Relaxed structures: P4/nmm HfSiS(001) on R-3m NaInS2(10-14)

5 cells of HfSiS(001) on 2 of NaInS2(10-14), with [2-10] along [1-210]; the film is strained by +0.5% and −3.1% in the plane and +1.4% along its normal. The learned potential PET-MAD placed the film on the substrate, for up to three pairs of terminations. DFT then relaxed up to 6 Å on each side of the interface, with the rest of the substrate held and the rest of the film rigid, and the same atoms of each slab alone.

The interface (20 Hf, 14 In, 14 Na, 48 S and 20 Si atoms), relaxed in r2SCAN+rVV10:
116
Lattice="7.6152 0 0 0 7.9018 0 0 0 48" pbc="T T F"
S 1.908 6.941 6.923
S 5.716 6.941 6.923
Na 0.003 4.764 7.083
Na 3.811 4.764 7.083
S 1.902 2.556 7.222
S 5.71 2.556 7.222
In 0.003 0.693 7.359
In 3.81 0.693 7.359
Na 1.904 6.601 9.832
Na 5.712 6.601 9.832
S 0 0.837 9.894
S 3.808 0.837 9.894
In 1.904 2.686 9.872
In 5.712 2.686 9.872
S 0 4.488 9.963
S 3.808 4.488 9.963
S 1.904 2.686 12.531
S 5.711 2.686 12.531
Na 0 0.563 12.63
Na 3.808 0.563 12.63
In 0 4.514 12.63
In 3.808 4.514 12.63
S 1.904 6.342 12.728
S 5.711 6.342 12.728
S 0 4.521 15.271
S 3.808 4.521 15.271
Na 1.904 2.398 15.369
Na 5.711 2.398 15.369
In 1.904 6.348 15.369
In 5.711 6.348 15.369
S 0 0.275 15.468
S 3.808 0.275 15.468
S 1.904 6.355 18.011
S 5.711 6.355 18.011
In 0 0.281 18.109
In 3.808 0.281 18.109
Na 0 4.232 18.109
Na 3.808 4.232 18.109
S 1.904 2.109 18.208
S 5.711 2.109 18.208
S 3.812 0.292 20.779
S 7.609 0.297 20.776
In 5.703 2.112 20.85
S -0.001 3.962 20.844
In 1.908 2.097 20.854
S 3.793 3.96 20.856
Na 1.902 6.087 20.92
Na 5.698 6.087 20.883
In 3.794 4.046 23.414
In 7.586 4.05 23.376
S 1.906 2.166 23.465
S 5.716 2.235 23.5
S 5.663 5.766 23.723
Na 7.573 7.899 23.669
Na 3.763 0.001 23.753
S 1.859 5.646 23.918
S 5.801 1.099 26.796
S 1.199 2.705 26.798
S 4.263 4.249 26.761
S 7.321 5.877 26.815
S 2.766 7.485 26.771
Hf 0.463 0.331 27.818
Hf 3.505 1.914 27.806
Hf 6.552 3.493 27.806
Hf 1.982 5.073 27.771
Hf 5.035 6.651 27.794
Si 4.27 0.327 29.933
Si 1.986 1.124 29.941
Si 7.313 1.913 29.938
Si 5.028 2.699 29.938
Si 2.743 3.496 29.929
Si 0.463 4.286 29.933
Si 5.79 5.07 29.933
Si 3.506 5.86 29.927
Si 1.227 6.651 29.932
Si 6.553 7.44 29.94
Hf 5.792 1.121 32.091
Hf 1.223 2.701 32.091
Hf 4.269 4.282 32.091
Hf 7.315 5.862 32.091
Hf 2.746 7.442 32.091
S 0.461 0.33 33.008
S 3.507 1.911 33.008
S 6.554 3.491 33.008
S 1.984 5.072 33.008
S 5.03 6.652 33.008
S 5.792 1.119 34.974
S 1.222 2.7 34.974
S 4.269 4.28 34.974
S 7.315 5.861 34.974
S 2.746 7.441 34.974
Hf 0.461 0.328 35.892
Hf 3.507 1.909 35.892
Hf 6.553 3.489 35.892
Hf 1.984 5.069 35.892
Hf 5.03 6.65 35.892
Si 4.264 0.328 38.018
Si 1.981 1.118 38.029
Si 7.311 1.908 38.018
Si 5.027 2.699 38.029
Si 2.741 3.489 38.018
Si 0.458 4.279 38.029
Si 5.787 5.069 38.018
Si 3.504 5.859 38.029
Si 1.218 6.65 38.018
Si 6.55 7.44 38.029
Hf 5.788 1.118 40.144
Hf 1.219 2.698 40.144
Hf 4.265 4.279 40.144
Hf 7.311 5.859 40.144
Hf 2.742 7.439 40.144
S 0.457 0.328 41.141
S 3.503 1.908 41.141
S 6.549 3.489 41.141
S 1.98 5.069 41.141
S 5.026 6.649 41.141

The strained slab of P4/nmm HfSiS(001) alone (20 Hf, 20 S and 20 Si atoms), relaxed in r2SCAN+rVV10:
60
Lattice="7.6152 0 0 0 7.9018 0 0 0 28" pbc="T T F"
S 5.787 1.109 6.793
S 1.218 2.69 6.793
S 4.264 4.27 6.793
S 7.31 5.851 6.793
S 2.741 7.431 6.793
Hf 0.456 0.319 7.814
Hf 3.502 1.9 7.814
Hf 6.548 3.48 7.814
Hf 1.979 5.06 7.814
Hf 5.025 6.641 7.814
Si 4.264 0.319 9.948
Si 7.31 1.9 9.948
Si 2.74 3.48 9.948
Si 5.787 5.06 9.948
Si 1.218 6.641 9.948
Si 1.979 1.109 9.951
Si 5.025 2.689 9.951
Si 0.456 4.27 9.951
Si 3.502 5.85 9.951
Si 6.548 7.431 9.951
Hf 5.787 1.109 12.104
Hf 1.218 2.689 12.104
Hf 4.264 4.27 12.104
Hf 7.31 5.85 12.104
Hf 2.741 7.43 12.104
S 0.456 0.319 13.021
S 3.503 1.899 13.021
S 6.549 3.479 13.021
S 1.98 5.06 13.021
S 5.026 6.64 13.021
S 5.787 1.107 14.988
S 1.218 2.688 14.988
S 4.264 4.268 14.988
S 7.31 5.849 14.988
S 2.741 7.429 14.988
Hf 0.456 0.316 15.905
Hf 3.502 1.897 15.905
Hf 6.548 3.477 15.905
Hf 1.979 5.057 15.905
Hf 5.025 6.638 15.905
Si 4.26 0.316 18.032
Si 1.976 1.106 18.042
Si 7.306 1.897 18.032
Si 5.022 2.687 18.042
Si 2.736 3.477 18.032
Si 0.453 4.267 18.042
Si 5.783 5.057 18.032
Si 3.499 5.848 18.042
Si 1.214 6.638 18.032
Si 6.545 7.428 18.042
Hf 5.783 1.106 20.157
Hf 1.214 2.686 20.157
Hf 4.26 4.267 20.157
Hf 7.306 5.847 20.157
Hf 2.737 7.427 20.157
S 0.452 0.316 21.154
S 3.498 1.896 21.154
S 6.544 3.477 21.154
S 1.975 5.057 21.154
S 5.021 6.638 21.154
